Relaxed point defects in Ag3Sn5P6 (R3m)

Each is one defect in a periodic cell, named by the atoms that it adds and removes. Nearby atoms may have rearranged, and its site needn't be the most stable one. Unless it was free, the lattice is the bulk crystal's, which may come from another functional.

One Ag vacancy (Ag20P42Sn35), relaxed in r2SCAN:
97
Lattice="7.8536 6.8014 0 -9.8169 3.4007 0 -11.7803 -9.0685 22.0998" pbc="T T T"
P -1.365 0.792 1.376
P -7.295 4.211 1.408
P -3.351 4.244 1.397
P 0.577 4.214 1.416
P 4.484 4.262 1.378
P -1.356 7.582 1.377
P 2.511 7.631 1.453
Sn -3.295 1.953 2.776
Sn -5.335 5.422 2.806
Sn -3.291 8.696 2.786
Sn 0.567 1.935 2.859
Sn -7.318 1.973 2.874
Sn -1.374 5.326 2.869
Sn 2.526 5.356 2.862
P -3.377 -0.312 4.544
P -1.456 3.106 4.54
P 2.48 3.1 4.516
P -5.466 3.166 4.531
P -3.437 6.545 4.507
P -9.335 3.11 4.562
P 0.49 6.534 4.599
Sn -5.203 0.956 5.816
Sn -3.42 4.246 6.11
Sn -7.378 4.298 6.128
Sn 4.44 4.254 6.106
Sn 0.455 4.267 6.187
Sn -1.454 0.822 6.316
Sn -9.399 0.898 6.279
P -3.448 2.027 7.542
P -5.364 5.353 7.533
P -1.503 5.379 7.549
P -11.433 1.96 7.644
P 0.465 2.053 7.583
P -5.386 -1.776 7.732
P -7.773 2.341 7.859
Ag -6.398 0.368 8.145
Ag 2.536 3.056 9.357
Ag -2.827 3.856 9.39
Ag -3.55 -1.148 9.472
Ag -5.899 3.917 9.537
Ag -12.244 -0.495 9.61
Ag -9.071 3.961 9.568
Ag -4.267 1.517 9.848
Ag -9.008 -0.704 9.858
Ag -10.687 1.768 10.049
Ag -0.206 3.155 9.963
Ag -7.553 1.732 10.29
Ag -6.232 -1.17 10.441
P -10.072 -3.299 11.831
P -6.199 -3.319 11.913
P -4.253 0.093 11.892
P -10.097 3.494 11.89
P -12.041 0.158 11.962
P -6.186 3.452 11.958
P -8.196 0.105 12.077
Sn -2.225 1.23 13.146
Sn -15.968 -2.217 13.248
Sn -11.997 -2.173 13.178
Sn -8.128 -2.243 13.316
Sn -4.204 -2.204 13.255
Sn -6.106 1.217 13.338
Sn -10.119 1.281 13.361
P -12.434 -4.211 15.23
P -8.532 -4.221 15.2
P -14.417 -0.822 15.211
P -10.478 -0.813 15.219
P -6.547 -0.827 15.243
P -2.622 -0.818 15.176
P -8.506 2.608 15.239
Sn -18.278 -3.116 16.616
Sn -14.325 -3.111 16.619
Sn -10.407 -3.108 16.611
Sn -6.494 -3.132 16.613
Sn -12.383 0.288 16.597
Sn -8.448 0.285 16.627
Sn -4.503 0.282 16.604
P -12.826 -1.705 18.547
P -14.802 -5.099 18.578
P -10.86 -5.112 18.553
P -16.761 -1.697 18.562
P -8.903 -1.699 18.559
P -4.971 -1.701 18.565
P -10.867 1.695 18.558
Sn -10.804 -7.407 19.997
Sn -16.706 -4.002 20.016
Sn -12.757 -4.001 19.995
Sn -8.849 -3.999 20
Sn -14.719 -0.607 19.991
Sn -10.801 -0.598 19.999
Sn -6.873 -0.6 20.003
Ag -9.224 -6.029 22.049
Ag -11.116 -2.653 22.037
Ag -15.095 -2.611 22.041
Ag -13.091 0.742 22.026
Ag -17.068 -6.035 22.066
Ag -13.122 -6.018 22.052
Ag -7.292 -2.584 22.06
